Relaxed crystal structures

ZnInHfN3 (R-3m), relaxed in r2SCAN:
{"group": "R-3m", "cell": {"a": 3.384, "c": 52.256}, "sites": [["Zn", "6c", 0, 0, 0.2214], ["In", "6c", 0, 0, 0.3933], ["Hf", "3a", 0, 0, 0], ["Hf", "3b", 0, 0, 0.5], ["N", "6c", 0, 0, 0.1869], ["N", "6c", 0, 0, 0.2561], ["N", "6c", 0, 0, 0.3537]]}

ZnInHfN3 (P63mc), relaxed in r2SCAN:
{"group": "P6_3mc", "cell": {"a": 3.335, "c": 16.418}, "sites": [["Hf", "2a", 0, 0, 0], ["Zn", "2b", "1/3", "2/3", 0.1424], ["In", "2b", "1/3", "2/3", 0.8085], ["N", "2b", "1/3", "2/3", 0.579], ["N", "2b", "1/3", "2/3", 0.2591], ["N", "2b", "1/3", "2/3", 0.9411]]}

ZnInHfN3 (P21), relaxed in r2SCAN:
{"group": "P2_1", "cell": {"a": 6.879, "b": 5.475, "c": 9.175, "beta": 101.42}, "sites": [["In", "2a", 0.9723, 0, 0.8892], ["In", "2a", 0.4731, 0.0012, 0.8882], ["Zn", "2a", 0.3111, 0.0015, 0.2276], ["Hf", "2a", 0.8138, 0.0006, 0.2317], ["Hf", "2a", 0.3575, 0.4962, 0.4451], ["Zn", "2a", 0.8607, 0.4982, 0.4492], ["N", "2a", 0.9676, 0.3954, 0.88], ["N", "2a", 0.4638, 0.3972, 0.8802], ["N", "2a", 0.3083, 0.3755, 0.2303], ["N", "2a", 0.8091, 0.3742, 0.2317], ["N", "2a", 0.3677, 0.874, 0.4477], ["N", "2a", 0.8617, 0.8781, 0.4475]]}

ZnInHfN3 (R3m), relaxed in r2SCAN:
{"group": "R3m", "cell": {"a": 3.262, "c": 24.048}, "sites": [["Hf", "3a", 0, 0, 0.3758], ["In", "3a", 0, 0, 0.1581], ["Zn", "3a", 0, 0, 0.922], ["N", "3a", 0, 0, 0.003], ["N", "3a", 0, 0, 0.7657], ["N", "3a", 0, 0, 0.5462]]}

ZnInHfN3 (Cmc21), relaxed in r2SCAN:
{"group": "Cmc2_1", "cell": {"a": 9.962, "b": 5.759, "c": 16.526}, "sites": [["Hf", "4a", 0, 0.0069, 0], ["Hf", "8b", 0.3346, 0.0034, -0.0003], ["In", "4a", 0, 0.3432, 0.1548], ["Zn", "8b", 0.3351, 0.3355, 0.1482], ["Zn", "4a", 0, 0.6716, 0.3142], ["In", "8b", 0.3283, 0.655, 0.3127], ["N", "4a", 0, 0.6712, 0.0818], ["N", "8b", 0.3334, 0.6706, 0.0832], ["N", "4a", 0, 0.3434, 0.278], ["N", "8b", 0.3411, 0.3202, 0.264], ["N", "4a", 0, 0.6639, 0.4439], ["N", "8b", 0.3326, 0.6618, 0.4452]]}

ZnInHfN3 (P3m1), relaxed in r2SCAN:
{"group": "P3m1", "cell": {"a": 3.331, "c": 98.56}, "sites": [["N", "1b", "1/3", "2/3", 0], ["Hf", "1a", 0, 0, 0.0097], ["N", "1c", "2/3", "1/3", 0.023], ["Zn", "1b", "1/3", "2/3", 0.0334], ["N", "1b", "1/3", "2/3", 0.053], ["Hf", "1a", 0, 0, 0.0626], ["N", "1c", "2/3", "1/3", 0.076], ["Zn", "1b", "1/3", "2/3", 0.0864], ["N", "1b", "1/3", "2/3", 0.1059], ["Hf", "1a", 0, 0, 0.1155], ["N", "1c", "2/3", "1/3", 0.1289], ["Zn", "1b", "1/3", "2/3", 0.1393], ["N", "1b", "1/3", "2/3", 0.1588], ["Hf", "1a", 0, 0, 0.1684], ["N", "1c", "2/3", "1/3", 0.1818], ["Zn", "1b", "1/3", "2/3", 0.1922], ["N", "1b", "1/3", "2/3", 0.2118], ["Hf", "1a", 0, 0, 0.2214], ["N", "1c", "2/3", "1/3", 0.2347], ["Zn", "1b", "1/3", "2/3", 0.2451], ["N", "1b", "1/3", "2/3", 0.2647], ["Hf", "1a", 0, 0, 0.2743], ["N", "1c", "2/3", "1/3", 0.2877], ["Zn", "1b", "1/3", "2/3", 0.2981], ["N", "1b", "1/3", "2/3", 0.3176], ["Hf", "1a", 0, 0, 0.3272], ["N", "1c", "2/3", "1/3", 0.3406], ["Zn", "1b", "1/3", "2/3", 0.351], ["N", "1b", "1/3", "2/3", 0.3705], ["Hf", "1a", 0, 0, 0.3802], ["N", "1c", "2/3", "1/3", 0.3935], ["Zn", "1b", "1/3", "2/3", 0.4039], ["N", "1b", "1/3", "2/3", 0.4235], ["Hf", "1a", 0, 0, 0.4331], ["N", "1c", "2/3", "1/3", 0.4464], ["Zn", "1b", "1/3", "2/3", 0.4568], ["N", "1b", "1/3", "2/3", 0.4764], ["Hf", "1a", 0, 0, 0.486], ["N", "1c", "2/3", "1/3", 0.4994], ["Zn", "1b", "1/3", "2/3", 0.5098], ["N", "1b", "1/3", "2/3", 0.5293], ["Hf", "1a", 0, 0, 0.539], ["N", "1c", "2/3", "1/3", 0.5523], ["Zn", "1b", "1/3", "2/3", 0.5627], ["N", "1b", "1/3", "2/3", 0.5823], ["Hf", "1a", 0, 0, 0.5919], ["N", "1c", "2/3", "1/3", 0.6053], ["Zn", "1b", "1/3", "2/3", 0.6157], ["N", "1b", "1/3", "2/3", 0.6352], ["In", "1c", "2/3", "1/3", 0.6436], ["N", "1c", "2/3", "1/3", 0.6654], ["In", "1b", "1/3", "2/3", 0.6741], ["N", "1b", "1/3", "2/3", 0.6958], ["In", "1c", "2/3", "1/3", 0.7045], ["N", "1c", "2/3", "1/3", 0.7261], ["In", "1b", "1/3", "2/3", 0.7348], ["N", "1b", "1/3", "2/3", 0.7565], ["In", "1c", "2/3", "1/3", 0.7652], ["N", "1c", "2/3", "1/3", 0.7869], ["In", "1b", "1/3", "2/3", 0.7956], ["N", "1b", "1/3", "2/3", 0.8173], ["In", "1c", "2/3", "1/3", 0.8259], ["N", "1c", "2/3", "1/3", 0.8476], ["In", "1b", "1/3", "2/3", 0.8563], ["N", "1b", "1/3", "2/3", 0.878], ["In", "1c", "2/3", "1/3", 0.8867], ["N", "1c", "2/3", "1/3", 0.9084], ["In", "1b", "1/3", "2/3", 0.917], ["N", "1b", "1/3", "2/3", 0.9389], ["In", "1c", "2/3", "1/3", 0.9474], ["N", "1c", "2/3", "1/3", 0.9694], ["In", "1b", "1/3", "2/3", 0.9777]]}

ZnInHfN3 (R3m), relaxed in r2SCAN:
{"group": "R3m", "cell": {"a": 3.338, "c": 24.594}, "sites": [["Hf", "3a", 0, 0, 0.3726], ["Zn", "3a", 0, 0, 0.1342], ["In", "3a", 0, 0, 0.9117], ["N", "3a", 0, 0, 0.0001], ["N", "3a", 0, 0, 0.7587], ["N", "3a", 0, 0, 0.2122]]}

ZnInHfN3 (Pm), relaxed in r2SCAN:
{"group": "Pm", "cell": {"a": 5.641, "b": 3.322, "c": 50.962, "beta": 91.43}, "sites": [["N", "1a", 0, 0, 0], ["N", "1b", 0.5203, 0.5, 0], ["Hf", "1a", 0.3431, 0, 0.0181], ["Hf", "1b", 0.8508, 0.5, 0.0218], ["N", "1a", 0.6851, 0, 0.0461], ["N", "1b", 0.1891, 0.5, 0.0451], ["Zn", "1a", 0.0248, 0, 0.0664], ["Zn", "1b", 0.5186, 0.5, 0.0661], ["N", "1a", 0.0374, 0, 0.1038], ["N", "1b", 0.536, 0.5, 0.1038], ["Hf", "1a", 0.7025, 0, 0.1228], ["Hf", "1b", 0.2034, 0.5, 0.1231], ["N", "1a", 0.3813, 0, 0.1487], ["N", "1b", 0.8811, 0.5, 0.1486], ["Zn", "1a", 0.0551, 0, 0.1694], ["Zn", "1b", 0.5563, 0.5, 0.1694], ["N", "1a", 0.0574, 0, 0.2069], ["N", "1b", 0.5574, 0.5, 0.2069], ["Hf", "1a", 0.7241, 0, 0.2261], ["Hf", "1b", 0.2242, 0.5, 0.2261], ["N", "1a", 0.4022, 0, 0.2518], ["N", "1b", 0.9022, 0.5, 0.2518], ["Zn", "1a", 0.0767, 0, 0.2725], ["Zn", "1b", 0.5767, 0.5, 0.2725], ["N", "1a", 0.0784, 0, 0.31], ["N", "1b", 0.5784, 0.5, 0.31], ["Hf", "1a", 0.7452, 0, 0.3292], ["Hf", "1b", 0.2452, 0.5, 0.3292], ["N", "1a", 0.4232, 0, 0.3549], ["N", "1b", 0.9232, 0.5, 0.3549], ["Zn", "1a", 0.0978, 0, 0.3756], ["Zn", "1b", 0.5978, 0.5, 0.3756], ["N", "1a", 0.0994, 0, 0.4132], ["N", "1b", 0.5994, 0.5, 0.4132], ["Hf", "1a", 0.7661, 0, 0.4324], ["Hf", "1b", 0.2662, 0.5, 0.4324], ["N", "1a", 0.4443, 0, 0.458], ["N", "1b", 0.9441, 0.5, 0.4581], ["Zn", "1a", 0.1191, 0, 0.4788], ["Zn", "1b", 0.6194, 0.5, 0.4788], ["N", "1a", 0.1188, 0, 0.5162], ["N", "1b", 0.6172, 0.5, 0.5163], ["Hf", "1a", 0.7823, 0, 0.5362], ["Hf", "1b", 0.2851, 0.5, 0.5355], ["N", "1a", 0.4519, 0, 0.5624], ["N", "1b", 0.9644, 0.5, 0.5586], ["Zn", "1a", 0.1174, 0, 0.5782], ["In", "1a", 0.5983, 0, 0.6036], ["N", "1a", 0.9705, 0, 0.6114], ["N", "1b", 0.4851, 0.5, 0.6279], ["In", "1b", 0.1069, 0.5, 0.6317], ["In", "1b", 0.6156, 0.5, 0.668], ["N", "1b", 0.994, 0.5, 0.6714], ["N", "1a", 0.5031, 0, 0.6916], ["In", "1a", 0.1236, 0, 0.6928], ["In", "1a", 0.6334, 0, 0.7313], ["N", "1a", 1.0128, 0, 0.7329], ["N", "1b", 0.5203, 0.5, 0.7547], ["In", "1b", 0.1405, 0.5, 0.7547], ["In", "1b", 0.6511, 0.5, 0.7942], ["N", "1b", 1.0307, 0.5, 0.795], ["N", "1a", 0.5377, 0, 0.8174], ["In", "1a", 0.1579, 0, 0.817], ["In", "1a", 0.6688, 0, 0.8568], ["N", "1a", 1.0486, 0, 0.8575], ["In", "1b", 0.1759, 0.5, 0.8795], ["N", "1b", 0.5552, 0.5, 0.88], ["N", "1b", 0.0669, 0.5, 0.9207], ["In", "1b", 0.6866, 0.5, 0.9192], ["In", "1a", 0.197, 0, 0.9426], ["N", "1a", 0.5744, 0, 0.9423], ["Zn", "1a", 0.7055, 0, 0.9766]]}

ZnInHfN3 (Cc), relaxed in r2SCAN:
{"group": "Cc", "cell": {"a": 10.325, "b": 5.959, "c": 5.512, "beta": 89.68}, "sites": [["In", "4a", 0, 0.3259, 0], ["Zn", "4a", 0.3396, 0.3391, 0.0041], ["Hf", "4a", 0.675, 0.3272, -0.0017], ["N", "4a", 0.0066, 0.3256, 0.3939], ["N", "4a", 0.3316, 0.3428, 0.3742], ["N", "4a", 0.677, 0.3445, 0.374]]}

ZnInHfN3 (P21), relaxed in r2SCAN+rVV10:
{"group": "P2_1", "cell": {"a": 6.862, "b": 5.454, "c": 9.155, "beta": 101.44}, "sites": [["In", "2a", 0.9724, 0, 0.8892], ["In", "2a", 0.4731, 0.0012, 0.8883], ["Zn", "2a", 0.3114, 0.0014, 0.2278], ["Hf", "2a", 0.8142, 0.0005, 0.2319], ["Hf", "2a", 0.3573, 0.4962, 0.4449], ["Zn", "2a", 0.8605, 0.4983, 0.4494], ["N", "2a", 0.967, 0.396, 0.8799], ["N", "2a", 0.464, 0.3978, 0.8801], ["N", "2a", 0.3083, 0.3754, 0.23], ["N", "2a", 0.8092, 0.375, 0.2321], ["N", "2a", 0.3673, 0.8749, 0.4475], ["N", "2a", 0.8623, 0.8778, 0.4479]]}

ZnInHfN3 (Pca21), relaxed in r2SCAN:
{"group": "Pca2_1", "cell": {"a": 5.802, "b": 21.492, "c": 5.7}, "sites": [["Zn", "4a", 0.1231, 0.1911, 0], ["Zn", "4a", 0.141, 0.5139, 0.3068], ["In", "4a", 0.0813, 0.0415, 0.0253], ["In", "4a", 0.0889, 0.8708, 0.0207], ["Hf", "4a", 0.0128, 0.3026, 0.6443], ["Hf", "4a", 0.0135, 0.6306, 0.6439], ["N", "4a", 0.0669, 0.8721, 0.6459], ["N", "4a", 0.0687, 0.0439, 0.6466], ["N", "4a", 0.079, 0.5378, 0.6336], ["N", "4a", 0.0845, 0.2103, 0.6643], ["N", "4a", 0.2496, 0.6701, 0.3942], ["N", "4a", 0.2499, 0.3423, 0.8939]]}

ZnHfN2 (Pca21), relaxed in r2SCAN:
{"group": "Pca2_1", "cell": {"a": 5.687, "b": 7.208, "c": 5.66}, "sites": [["Zn", "4a", 0.1398, 0.0434, 0.3068], ["Hf", "4a", 0.0129, 0.3963, 0.6449], ["N", "4a", 0.0759, 0.1184, 0.6335], ["N", "4a", 0.2498, 0.5185, 0.3952]]}
